Relaxed structures from a DFT study of P on N's site at the threading mixed (a+c) dislocation in GaN (P63mc)

They can include metastable forms and reference structures, such as a clean host or a free molecule. Learned potentials proposed many of the starting structures, and made any amorphous part.

The defect in the perfect supercell (Ga336N335P), relaxed in r2SCAN:
672
Lattice="17.5099 -19.2996 0 20.6935 19.2996 0 0 0 10.3674" pbc="T T T"
Ga 17.51 -17.7 0.074
Ga 15.711 -14.585 0.074
Ga 19.309 -14.584 0.074
N 22.31 -14.698 1.946
N 11.131 -11.941 1.949
N 14.309 -11.929 1.946
N 17.51 -11.941 1.941
N 20.711 -11.928 1.946
N 23.888 -11.941 1.949
N 9.545 -9.187 1.948
N 12.725 -9.18 1.949
N 15.915 -9.185 1.948
N 19.105 -9.184 1.948
N 22.295 -9.179 1.949
N 25.475 -9.185 1.948
N 7.956 -6.433 1.948
N 11.138 -6.428 1.949
N 14.324 -6.429 1.948
N 17.51 -6.43 1.948
N 20.696 -6.429 1.948
N 23.882 -6.427 1.949
N 27.064 -6.431 1.948
N 30.245 -6.434 1.948
N 6.367 -3.678 1.948
N 9.55 -3.674 1.948
N 12.734 -3.674 1.948
N 15.918 -3.674 1.948
N 19.102 -3.674 1.948
N 22.286 -3.674 1.948
N 25.471 -3.674 1.948
N 28.653 -3.676 1.948
N 31.835 -3.679 1.948
N 1.598 -0.943 1.946
N 4.777 -0.923 1.948
N 7.96 -0.919 1.948
N 11.144 -0.919 1.948
N 14.327 -0.919 1.948
N 17.51 -0.919 1.949
N 20.693 -0.919 1.949
N 23.877 -0.918 1.948
N 27.06 -0.919 1.948
N 30.242 -0.92 1.948
N 33.425 -0.924 1.948
N 36.604 -0.943 1.946
N 3.188 1.835 1.941
N 6.373 1.839 1.948
N 9.555 1.838 1.948
N 12.737 1.838 1.948
N 15.919 1.838 1.949
N 19.102 1.837 1.949
N 22.284 1.837 1.949
N 25.466 1.838 1.948
N 28.649 1.838 1.948
N 31.83 1.838 1.948
N 35.014 1.835 1.941
N 7.973 4.598 1.949
N 11.15 4.596 1.949
N 14.33 4.594 1.949
N 17.511 4.594 1.949
N 20.692 4.593 1.949
N 23.873 4.594 1.949
N 27.053 4.595 1.949
N 30.23 4.598 1.949
N 33.403 4.601 1.946
N 19.101 7.349 1.949
N 22.283 7.35 1.949
N 9.558 7.355 1.948
N 12.738 7.352 1.949
N 15.919 7.35 1.949
N 25.465 7.351 1.949
N 28.645 7.354 1.948
N 11.146 10.11 1.948
N 14.327 10.106 1.949
N 17.51 10.105 1.949
N 20.692 10.104 1.949
N 23.875 10.105 1.949
N 27.057 10.108 1.948
N 15.916 12.859 1.949
N 19.101 12.858 1.949
N 22.285 12.858 1.948
N 25.469 12.86 1.949
N 17.506 15.61 1.949
N 20.693 15.611 1.949
N 23.88 15.61 1.949
N 17.51 -17.516 2.007
N 15.87 -14.676 2.007
N 19.149 -14.676 2.007
Ga 17.51 -15.623 2.538
Ga 14.289 -15.633 2.597
Ga 20.731 -15.632 2.597
Ga 12.724 -12.86 2.587
Ga 22.296 -12.859 2.587
Ga 15.907 -12.829 2.597
Ga 19.112 -12.829 2.597
Ga 11.136 -10.104 2.588
Ga 14.317 -10.094 2.59
Ga 17.51 -10.101 2.584
Ga 20.703 -10.093 2.589
Ga 23.884 -10.103 2.587
Ga 27.065 -10.107 2.587
Ga 28.654 -7.352 2.587
Ga 9.548 -7.349 2.587
Ga 12.73 -7.344 2.588
Ga 15.917 -7.347 2.587
Ga 19.103 -7.346 2.587
Ga 22.29 -7.343 2.588
Ga 25.472 -7.348 2.587
Ga 4.779 -4.603 2.588
Ga 7.959 -4.595 2.587
Ga 11.141 -4.591 2.588
Ga 14.326 -4.592 2.587
Ga 17.51 -4.592 2.587
Ga 20.694 -4.592 2.587
Ga 23.879 -4.591 2.588
Ga 27.061 -4.594 2.587
Ga 30.243 -4.597 2.587
Ga 3.191 -1.853 2.589
Ga 35.011 -1.854 2.59
Ga 6.37 -1.84 2.587
Ga 9.552 -1.837 2.587
Ga 12.735 -1.837 2.587
Ga 15.919 -1.837 2.587
Ga 19.102 -1.837 2.587
Ga 22.285 -1.837 2.587
Ga 25.469 -1.837 2.587
Ga 28.651 -1.838 2.587
Ga 31.833 -1.841 2.587
Ga 1.618 0.892 2.597
Ga 4.782 0.916 2.585
Ga 7.964 0.918 2.587
Ga 11.146 0.919 2.587
Ga 14.328 0.919 2.587
Ga 17.51 0.919 2.587
Ga 20.693 0.919 2.587
Ga 23.875 0.919 2.587
Ga 27.058 0.919 2.587
Ga 30.239 0.918 2.587
Ga 33.421 0.915 2.584
Ga 36.585 0.892 2.596
Ga 6.385 3.677 2.59
Ga 9.561 3.676 2.588
Ga 12.739 3.675 2.588
Ga 15.92 3.675 2.588
Ga 19.101 3.675 2.588
Ga 22.283 3.675 2.588
Ga 25.464 3.675 2.588
Ga 28.643 3.675 2.588
Ga 31.819 3.676 2.589
Ga 7.968 6.436 2.588
Ga 11.148 6.433 2.588
Ga 14.328 6.432 2.588
Ga 17.51 6.431 2.588
Ga 20.692 6.431 2.587
Ga 23.874 6.431 2.588
Ga 27.056 6.433 2.588
Ga 30.236 6.435 2.588
Ga 12.736 9.189 2.588
Ga 15.918 9.187 2.587
Ga 19.101 9.186 2.587
Ga 22.284 9.187 2.588
Ga 25.467 9.188 2.588
Ga 28.649 9.191 2.588
Ga 14.325 11.943 2.588
Ga 17.508 11.942 2.588
Ga 20.693 11.941 2.588
Ga 23.877 11.942 2.588
Ga 27.061 11.945 2.588
Ga 15.913 14.696 2.588
Ga 19.1 14.695 2.588
Ga 22.286 14.695 2.588
Ga 20.693 17.449 2.587
N 14.297 -15.635 4.536
N 17.51 -15.623 4.51
N 20.723 -15.634 4.536
N 12.729 -12.863 4.54
N 22.291 -12.862 4.54
N 15.913 -12.835 4.536
N 19.106 -12.835 4.536
N 11.138 -10.106 4.54
N 14.321 -10.098 4.541
N 17.51 -10.101 4.54
N 20.699 -10.097 4.541
N 23.882 -10.105 4.54
N 27.064 -10.108 4.54
N 9.549 -7.35 4.54
N 28.653 -7.352 4.54
N 12.732 -7.345 4.54
N 15.917 -7.347 4.54
N 19.103 -7.347 4.54
N 22.289 -7.345 4.54
N 25.471 -7.349 4.54
N 4.779 -4.601 4.54
N 7.96 -4.595 4.54
N 11.142 -4.592 4.54
N 14.326 -4.592 4.54
N 17.51 -4.592 4.54
N 20.694 -4.592 4.54
N 23.878 -4.591 4.54
N 27.061 -4.594 4.54
N 30.243 -4.597 4.54
N 3.19 -1.849 4.542
N 6.37 -1.84 4.54
N 9.552 -1.837 4.54
N 12.735 -1.837 4.54
N 15.919 -1.837 4.54
N 19.102 -1.837 4.54
N 22.285 -1.837 4.54
N 25.468 -1.837 4.54
N 28.651 -1.839 4.54
N 31.833 -1.841 4.54
N 35.013 -1.849 4.542
N 1.616 0.9 4.536
N 4.781 0.916 4.54
N 7.963 0.918 4.54
N 11.145 0.919 4.54
N 14.328 0.919 4.54
N 17.51 0.919 4.54
N 20.693 0.919 4.54
N 23.875 0.919 4.54
N 27.058 0.919 4.54
N 30.24 0.918 4.54
N 33.422 0.915 4.54
N 36.587 0.899 4.536
N 6.38 3.676 4.542
N 9.558 3.676 4.54
N 12.738 3.675 4.54
N 15.92 3.675 4.54
N 19.101 3.675 4.54
N 22.283 3.675 4.54
N 25.465 3.675 4.54
N 28.645 3.675 4.54
N 31.824 3.675 4.541
N 7.965 6.435 4.54
N 11.146 6.433 4.54
N 14.328 6.432 4.54
N 17.51 6.431 4.54
N 20.692 6.431 4.54
N 23.875 6.431 4.54
N 27.057 6.433 4.54
N 30.239 6.434 4.54
N 12.735 9.189 4.54
N 15.918 9.188 4.54
N 19.101 9.187 4.54
N 22.284 9.187 4.54
N 25.467 9.188 4.54
N 28.65 9.19 4.54
N 14.325 11.944 4.54
N 17.509 11.943 4.54
N 20.693 11.943 4.54
N 23.877 11.943 4.54
N 27.061 11.945 4.54
N 15.914 14.698 4.541
N 19.1 14.698 4.54
N 22.286 14.698 4.54
N 20.693 17.454 4.54
Ga 17.51 -17.492 5.108
Ga 15.891 -14.689 5.108
Ga 19.128 -14.688 5.108
Ga 22.301 -14.701 5.182
Ga 11.136 -11.944 5.178
Ga 14.315 -11.935 5.182
Ga 17.51 -11.937 5.187
Ga 20.704 -11.935 5.182
Ga 23.884 -11.943 5.178
Ga 9.547 -9.188 5.179
Ga 12.728 -9.182 5.179
Ga 15.917 -9.184 5.179
Ga 19.103 -9.184 5.179
Ga 22.292 -9.182 5.179
Ga 25.473 -9.187 5.179
Ga 7.957 -6.433 5.179
Ga 11.14 -6.429 5.179
Ga 14.325 -6.429 5.179
Ga 17.51 -6.43 5.179
Ga 20.695 -6.429 5.179
Ga 23.881 -6.428 5.179
Ga 27.063 -6.431 5.179
Ga 30.245 -6.434 5.179
Ga 6.368 -3.678 5.179
Ga 9.55 -3.675 5.179
Ga 12.734 -3.674 5.179
Ga 15.918 -3.674 5.179
Ga 19.102 -3.674 5.179
Ga 22.286 -3.674 5.179
Ga 25.47 -3.674 5.179
Ga 28.652 -3.676 5.179
Ga 31.834 -3.679 5.179
Ga 1.596 -0.934 5.182
Ga 4.779 -0.922 5.179
Ga 7.961 -0.919 5.179
Ga 11.144 -0.919 5.179
Ga 14.327 -0.919 5.179
Ga 17.51 -0.919 5.179
Ga 20.693 -0.919 5.179
Ga 23.877 -0.919 5.179
Ga 27.06 -0.919 5.179
Ga 30.242 -0.92 5.179
Ga 33.424 -0.923 5.179
Ga 36.606 -0.934 5.182
Ga 3.192 1.833 5.187
Ga 6.372 1.837 5.179
Ga 9.554 1.838 5.179
Ga 12.737 1.838 5.179
Ga 15.919 1.837 5.179
Ga 19.102 1.837 5.179
Ga 22.284 1.837 5.179
Ga 25.467 1.838 5.179
Ga 28.649 1.837 5.179
Ga 31.831 1.837 5.179
Ga 35.011 1.833 5.187
Ga 7.969 4.597 5.179
Ga 11.148 4.595 5.179
Ga 14.329 4.594 5.179
Ga 17.511 4.594 5.179
Ga 20.692 4.594 5.179
Ga 23.874 4.594 5.179
Ga 27.055 4.595 5.179
Ga 30.234 4.596 5.179
Ga 33.412 4.599 5.182
Ga 19.101 7.35 5.179
Ga 22.284 7.35 5.179
Ga 9.556 7.354 5.179
Ga 12.737 7.352 5.179
Ga 15.919 7.35 5.179
Ga 25.466 7.351 5.179
Ga 28.648 7.353 5.179
Ga 11.145 10.11 5.179
Ga 14.327 10.107 5.179
Ga 17.51 10.106 5.179
Ga 20.693 10.105 5.179
Ga 23.876 10.106 5.179
Ga 27.058 10.108 5.179
Ga 15.916 12.861 5.179
Ga 19.101 12.86 5.179
Ga 22.285 12.861 5.179
Ga 25.469 12.862 5.179
Ga 17.506 15.613 5.179
Ga 20.693 15.615 5.178
Ga 23.88 15.614 5.179
N 17.51 -17.51 7.045
N 15.875 -14.68 7.045
N 19.144 -14.68 7.046
N 22.301 -14.699 7.132
N 11.133 -11.942 7.131
N 14.314 -11.936 7.132
N 17.51 -11.948 7.141
N 20.706 -11.936 7.132
N 23.887 -11.941 7.131
N 9.545 -9.187 7.132
N 12.727 -9.182 7.131
N 15.918 -9.187 7.132
N 19.102 -9.187 7.132
N 22.293 -9.182 7.131
N 25.475 -9.186 7.132
N 7.956 -6.432 7.132
N 11.139 -6.429 7.132
N 14.325 -6.43 7.132
N 17.51 -6.43 7.132
N 20.695 -6.43 7.132
N 23.881 -6.428 7.132
N 27.064 -6.431 7.132
N 30.245 -6.434 7.132
N 6.367 -3.677 7.132
N 9.55 -3.674 7.132
N 12.734 -3.674 7.132
N 15.918 -3.674 7.132
N 19.102 -3.674 7.132
N 22.286 -3.674 7.132
N 25.471 -3.674 7.132
N 28.653 -3.676 7.132
N 31.835 -3.678 7.132
N 1.594 -0.935 7.132
N 4.777 -0.92 7.132
N 7.96 -0.919 7.132
N 11.144 -0.919 7.132
N 14.327 -0.919 7.132
N 17.51 -0.919 7.132
N 20.693 -0.919 7.132
N 23.877 -0.919 7.132
N 27.06 -0.919 7.132
N 30.243 -0.92 7.132
N 33.426 -0.921 7.132
N 36.608 -0.935 7.132
N 3.182 1.839 7.141
N 6.369 1.838 7.132
N 9.554 1.838 7.132
N 12.736 1.838 7.132
N 15.919 1.838 7.132
N 19.102 1.837 7.132
N 22.284 1.837 7.132
N 25.467 1.838 7.132
N 28.65 1.838 7.132
N 31.834 1.837 7.132
N 35.021 1.839 7.141
N 7.97 4.598 7.131
N 11.149 4.596 7.132
N 14.329 4.594 7.132
N 17.511 4.594 7.132
N 20.692 4.593 7.132
N 23.874 4.594 7.132
N 27.054 4.595 7.132
N 30.233 4.597 7.131
N 33.412 4.6 7.132
N 19.101 7.349 7.132
N 22.283 7.35 7.132
N 9.558 7.355 7.132
N 12.738 7.352 7.132
N 15.919 7.35 7.132
N 25.465 7.351 7.132
N 28.646 7.353 7.132
N 11.146 10.11 7.132
N 14.327 10.107 7.132
N 17.51 10.105 7.132
N 20.692 10.104 7.132
N 23.875 10.106 7.132
N 27.058 10.108 7.132
N 15.917 12.86 7.132
N 19.101 12.859 7.132
N 22.285 12.859 7.132
N 25.468 12.861 7.132
N 17.507 15.613 7.131
N 20.693 15.612 7.131
N 23.879 15.613 7.131
Ga 17.509 -15.623 7.492
Ga 14.32 -15.613 7.761
Ga 20.699 -15.613 7.762
Ga 12.724 -12.86 7.77
Ga 15.906 -12.866 7.762
Ga 19.113 -12.866 7.761
Ga 22.296 -12.86 7.77
Ga 11.137 -10.104 7.77
Ga 14.32 -10.098 7.768
Ga 17.51 -10.106 7.774
Ga 20.7 -10.098 7.768
Ga 23.883 -10.103 7.77
Ga 27.065 -10.107 7.771
Ga 28.654 -7.352 7.771
Ga 9.548 -7.349 7.771
Ga 12.731 -7.345 7.77
Ga 15.918 -7.348 7.771
Ga 19.102 -7.348 7.771
Ga 22.289 -7.345 7.77
Ga 25.472 -7.348 7.771
Ga 4.778 -4.602 7.77
Ga 7.959 -4.595 7.771
Ga 11.141 -4.592 7.771
Ga 14.326 -4.592 7.771
Ga 17.51 -4.593 7.771
Ga 20.694 -4.592 7.771
Ga 23.879 -4.591 7.771
Ga 27.061 -4.594 7.771
Ga 30.243 -4.596 7.771
Ga 3.189 -1.849 7.768
Ga 6.369 -1.839 7.771
Ga 9.552 -1.837 7.771
Ga 12.735 -1.837 7.771
Ga 15.918 -1.837 7.771
Ga 19.102 -1.837 7.771
Ga 22.285 -1.837 7.771
Ga 25.469 -1.837 7.771
Ga 28.651 -1.838 7.771
Ga 31.834 -1.84 7.771
Ga 35.013 -1.85 7.768
Ga 1.586 0.909 7.762
Ga 4.777 0.918 7.774
Ga 7.962 0.919 7.771
Ga 11.145 0.919 7.771
Ga 14.328 0.919 7.771
Ga 17.51 0.919 7.771
Ga 20.693 0.919 7.771
Ga 23.876 0.919 7.771
Ga 27.058 0.919 7.771
Ga 30.241 0.918 7.771
Ga 33.426 0.918 7.774
Ga 36.617 0.909 7.761
Ga 6.38 3.677 7.768
Ga 9.559 3.676 7.77
Ga 12.739 3.675 7.771
Ga 15.92 3.675 7.771
Ga 19.101 3.675 7.771
Ga 22.283 3.675 7.771
Ga 25.464 3.675 7.771
Ga 28.644 3.676 7.77
Ga 31.823 3.676 7.768
Ga 7.967 6.436 7.77
Ga 11.147 6.433 7.771
Ga 14.328 6.432 7.771
Ga 17.51 6.431 7.771
Ga 20.692 6.431 7.771
Ga 23.874 6.431 7.771
Ga 27.056 6.433 7.771
Ga 30.237 6.435 7.77
Ga 12.736 9.189 7.771
Ga 15.918 9.187 7.771
Ga 19.101 9.187 7.771
Ga 22.284 9.187 7.771
Ga 25.467 9.188 7.771
Ga 28.649 9.191 7.771
Ga 14.325 11.944 7.771
Ga 17.508 11.942 7.771
Ga 20.693 11.942 7.771
Ga 23.877 11.943 7.771
Ga 27.06 11.945 7.771
Ga 15.914 14.697 7.77
Ga 19.1 14.696 7.77
Ga 22.286 14.696 7.77
Ga 20.693 17.449 7.77
N 14.239 -15.615 9.72
P 17.51 -15.623 9.704
N 20.781 -15.615 9.72
N 12.712 -12.854 9.725
N 22.308 -12.853 9.725
N 15.867 -12.795 9.72
N 19.152 -12.794 9.72
N 11.134 -10.1 9.724
N 14.309 -10.07 9.72
N 17.51 -10.099 9.725
N 20.711 -10.069 9.72
N 23.886 -10.099 9.724
N 27.066 -10.107 9.724
N 28.653 -7.352 9.724
N 9.548 -7.348 9.724
N 12.728 -7.336 9.723
N 15.918 -7.343 9.724
N 19.102 -7.343 9.724
N 22.293 -7.335 9.723
N 25.473 -7.347 9.724
N 4.784 -4.609 9.723
N 7.961 -4.595 9.724
N 11.141 -4.589 9.724
N 14.326 -4.59 9.724
N 17.51 -4.59 9.724
N 20.694 -4.59 9.724
N 23.879 -4.588 9.724
N 27.061 -4.593 9.724
N 30.241 -4.597 9.724
N 3.208 -1.873 9.72
N 34.995 -1.873 9.72
N 6.373 -1.841 9.724
N 9.553 -1.837 9.724
N 12.736 -1.836 9.724
N 15.919 -1.836 9.724
N 19.102 -1.836 9.724
N 22.285 -1.836 9.724
N 25.468 -1.836 9.724
N 28.649 -1.839 9.724
N 31.829 -1.843 9.724
N 1.628 0.839 9.72
N 36.575 0.839 9.72
N 4.784 0.915 9.725
N 7.966 0.917 9.724
N 11.147 0.918 9.724
N 14.329 0.919 9.724
N 17.511 0.919 9.724
N 20.693 0.919 9.724
N 23.875 0.919 9.724
N 27.056 0.918 9.724
N 30.237 0.916 9.724
N 33.419 0.914 9.725
N 6.41 3.673 9.72
N 9.569 3.675 9.723
N 12.742 3.675 9.724
N 15.921 3.675 9.724
N 19.101 3.675 9.724
N 22.282 3.675 9.724
N 25.461 3.675 9.724
N 28.635 3.674 9.723
N 31.793 3.672 9.72
N 7.972 6.436 9.724
N 11.149 6.433 9.724
N 14.329 6.431 9.724
N 17.51 6.431 9.724
N 20.692 6.43 9.724
N 23.874 6.431 9.724
N 27.054 6.432 9.724
N 30.232 6.435 9.724
N 12.736 9.188 9.724
N 15.918 9.187 9.724
N 19.101 9.186 9.724
N 22.284 9.186 9.724
N 25.467 9.188 9.724
N 28.648 9.191 9.724
N 14.323 11.941 9.724
N 17.507 11.94 9.724
N 20.693 11.94 9.724
N 23.878 11.941 9.724
N 27.062 11.943 9.723
N 15.908 14.69 9.723
N 19.097 14.691 9.724
N 22.288 14.691 9.724
N 20.693 17.435 9.725
Ga 22.353 -14.695 10.36
Ga 11.123 -11.937 10.363
Ga 14.285 -11.893 10.36
Ga 17.51 -11.943 10.355
Ga 20.735 -11.893 10.36
Ga 23.897 -11.936 10.363
Ga 9.543 -9.185 10.363
Ga 12.719 -9.168 10.363
Ga 15.916 -9.18 10.362
Ga 19.104 -9.18 10.362
Ga 22.301 -9.168 10.363
Ga 25.477 -9.183 10.363
Ga 7.957 -6.432 10.363
Ga 11.137 -6.424 10.363
Ga 14.325 -6.427 10.362
Ga 17.51 -6.427 10.362
Ga 20.696 -6.427 10.362
Ga 23.884 -6.423 10.363
Ga 27.064 -6.43 10.363
Ga 30.245 -6.435 10.363
Ga 6.369 -3.679 10.362
Ga 9.55 -3.673 10.363
Ga 12.734 -3.673 10.363
Ga 15.918 -3.673 10.363
Ga 19.102 -3.673 10.363
Ga 22.286 -3.673 10.363
Ga 25.471 -3.673 10.363
Ga 28.652 -3.676 10.363
Ga 31.833 -3.681 10.362
Ga 1.617 -0.982 10.36
Ga 36.585 -0.982 10.36
Ga 4.781 -0.925 10.362
Ga 7.963 -0.92 10.362
Ga 11.145 -0.919 10.363
Ga 14.327 -0.918 10.363
Ga 17.51 -0.918 10.363
Ga 20.693 -0.918 10.363
Ga 23.876 -0.918 10.363
Ga 27.059 -0.919 10.363
Ga 30.24 -0.921 10.362
Ga 33.421 -0.926 10.362
Ga 3.186 1.837 10.355
Ga 6.376 1.836 10.362
Ga 9.557 1.838 10.362
Ga 12.738 1.838 10.363
Ga 15.919 1.837 10.363
Ga 19.102 1.837 10.363
Ga 22.284 1.837 10.363
Ga 25.466 1.837 10.363
Ga 28.647 1.837 10.362
Ga 31.827 1.835 10.362
Ga 35.017 1.836 10.355
Ga 7.986 4.598 10.363
Ga 11.154 4.595 10.363
Ga 14.331 4.594 10.363
Ga 17.511 4.593 10.363
Ga 20.692 4.593 10.363
Ga 23.872 4.594 10.363
Ga 27.049 4.595 10.363
Ga 30.217 4.597 10.363
Ga 33.36 4.604 10.36
Ga 15.92 7.35 10.363
Ga 19.101 7.349 10.363
Ga 22.283 7.349 10.363
Ga 9.561 7.356 10.363
Ga 12.739 7.352 10.363
Ga 25.464 7.351 10.363
Ga 28.643 7.354 10.363
Ga 11.147 10.111 10.363
Ga 14.326 10.105 10.363
Ga 17.509 10.104 10.363
Ga 20.692 10.103 10.363
Ga 23.875 10.104 10.363
Ga 27.058 10.107 10.363
Ga 15.914 12.856 10.363
Ga 19.1 12.855 10.363
Ga 22.285 12.855 10.363
Ga 25.471 12.857 10.363
Ga 17.499 15.598 10.363
Ga 20.693 15.601 10.363
Ga 23.887 15.599 10.363
